Relaxed crystal structures

Y15CuTi15WO56 (R-3m), relaxed in r2SCAN:
{"group": "R-3m", "cell": {"a": 14.328, "c": 17.411}, "sites": [["Cu", "3a", 0, 0, 0], ["Y", "9e", 0.5, 0, 0], ["Y", "18h", 0.0832, -0.0832, 0.1552], ["Y", "18g", 0.2559, 0, 0.5], ["W", "3b", 0, 0, 0.5], ["Ti", "9d", 0.5, 0, 0.5], ["Ti", "18h", 0.0832, -0.0832, 0.6721], ["Ti", "18f", 0.2527, 0, 0], ["O", "6c", 0, 0, 0.1123], ["O", "18h", 0.168, -0.168, 0.4609], ["O", "18h", -0.0983, 0.0983, 0.221], ["O", "18h", 0.0652, -0.0652, 0.5579], ["O", "36i", 0.3639, 0.4309, 0.5566], ["O", "18h", 0.1082, -0.1082, 0.0243], ["O", "18h", 0.2672, -0.2672, 0.361], ["O", "36i", -0.0253, 0.2348, 0.3611]]}

Y15AgTi15MoO56 (R-3m), relaxed in r2SCAN:
{"group": "R-3m", "cell": {"a": 14.34, "c": 17.461}, "sites": [["Ag", "3a", 0, 0, 0], ["Y", "9e", 0.5, 0, 0], ["Y", "18h", 0.0838, -0.0838, 0.1578], ["Y", "18g", 0.2559, 0, 0.5], ["Mo", "3b", 0, 0, 0.5], ["Ti", "9d", 0.5, 0, 0.5], ["Ti", "18h", 0.0833, -0.0833, 0.6716], ["Ti", "18f", 0.2526, 0, 0], ["O", "6c", 0, 0, 0.1276], ["O", "18h", 0.1672, -0.1672, 0.4601], ["O", "18h", -0.0998, 0.0998, 0.2231], ["O", "18h", 0.065, -0.065, 0.5579], ["O", "36i", 0.3633, 0.4313, 0.5563], ["O", "18h", 0.1081, -0.1081, 0.0244], ["O", "18h", 0.2669, -0.2669, 0.3613], ["O", "36i", -0.0256, 0.2349, 0.3614]]}

Y15AuTi15MoO56 (R-3m), relaxed in r2SCAN:
{"group": "R-3m", "cell": {"a": 14.371, "c": 17.403}, "sites": [["Au", "3a", 0, 0, 0], ["Y", "9e", 0.5, 0, 0], ["Y", "18h", 0.0845, -0.0845, 0.1555], ["Y", "18g", 0.2553, 0, 0.5], ["Mo", "3b", 0, 0, 0.5], ["Ti", "9d", 0.5, 0, 0.5], ["Ti", "18h", 0.0829, -0.0829, 0.6721], ["Ti", "18f", 0.2544, 0, 0], ["O", "6c", 0, 0, 0.1209], ["O", "18h", 0.1676, -0.1676, 0.4609], ["O", "18h", -0.0995, 0.0995, 0.2221], ["O", "18h", 0.065, -0.065, 0.558], ["O", "36i", 0.3633, 0.431, 0.5563], ["O", "18h", 0.1117, -0.1117, 0.0244], ["O", "18h", 0.2676, -0.2676, 0.362], ["O", "36i", -0.0235, 0.2352, 0.3615]]}

Y15CuTi15MoO56 (C2), relaxed in r2SCAN:
{"group": "C2", "cell": {"a": 14.242, "b": 14.335, "c": 10.097, "beta": 90.91}, "sites": [["Cu", "2a", 0, -0.0009, 0], ["Y", "2a", 0, 0.5016, 0], ["Y", "4c", 0.2504, 0.254, 0.5021], ["Y", "4c", 0.2394, 0.0014, 0.9892], ["Y", "2b", 0, 0.7498, 0.5], ["Y", "2b", 0, 0.2508, 0.5], ["Y", "4c", 0.1255, 0.1189, 0.2538], ["Y", "4c", 0.1212, 0.624, 0.2533], ["Y", "4c", 0.388, 0.3751, 0.7616], ["Y", "4c", 0.3743, 0.8767, 0.747], ["Mo", "2a", 0, 0.2449, 0], ["Ti", "2a", 0, 0.747, 0], ["Ti", "2b", 0, -0.0002, 0.5], ["Ti", "2b", 0, 0.4995, 0.5], ["Ti", "4c", 0.2541, 0.2507, -0.0036], ["Ti", "4c", 0.2515, -0.0041, 0.4939], ["Ti", "4c", 0.1333, 0.1238, 0.7368], ["Ti", "4c", 0.1266, 0.6247, 0.7507], ["Ti", "4c", 0.3733, 0.3732, 0.2518], ["Ti", "4c", 0.3741, 0.8763, 0.247], ["O", "4c", 0.1119, 0.0018, 0.1127], ["O", "4c", 0.1284, 0.5004, 0.1246], ["O", "4c", 0.3771, 0.2528, 0.6293], ["O", "4c", 0.3759, 0.7481, 0.6285], ["O", "4c", 0.1239, -0.0002, 0.419], ["O", "4c", 0.1247, 0.5001, 0.4207], ["O", "4c", 0.3754, 0.2492, 0.9191], ["O", "4c", 0.3766, 0.7525, 0.9252], ["O", "4c", 0.1343, 0.0001, 0.8067], ["O", "4c", 0.1266, 0.4998, 0.8261], ["O", "4c", 0.3722, 0.248, 0.3363], ["O", "4c", 0.3737, 0.7518, 0.3343], ["O", "4c", 0.2708, 0.8528, 0.1236], ["O", "4c", 0.2715, 0.3512, 0.1257], ["O", "4c", 0.5227, 0.1022, 0.6247], ["O", "4c", 0.5222, 0.6028, 0.6259], ["O", "4c", 0.9681, 0.1615, 0.1265], ["O", "4c", 0.9778, 0.6431, 0.1246], ["O", "4c", 0.2268, 0.3991, 0.6274], ["O", "4c", 0.2308, 0.8949, 0.6207], ["O", "4c", 0.2702, 0.1486, 0.1235], ["O", "4c", 0.2735, 0.6493, 0.1263], ["O", "4c", 0.5233, 0.3978, 0.6244], ["O", "4c", 0.5222, 0.8983, 0.6257], ["O", "4c", 0.9697, 0.8382, 0.1316], ["O", "4c", 0.9776, 0.3548, 0.1232], ["O", "4c", 0.2316, 0.1062, 0.6191], ["O", "4c", 0.2287, 0.598, 0.6301]]}
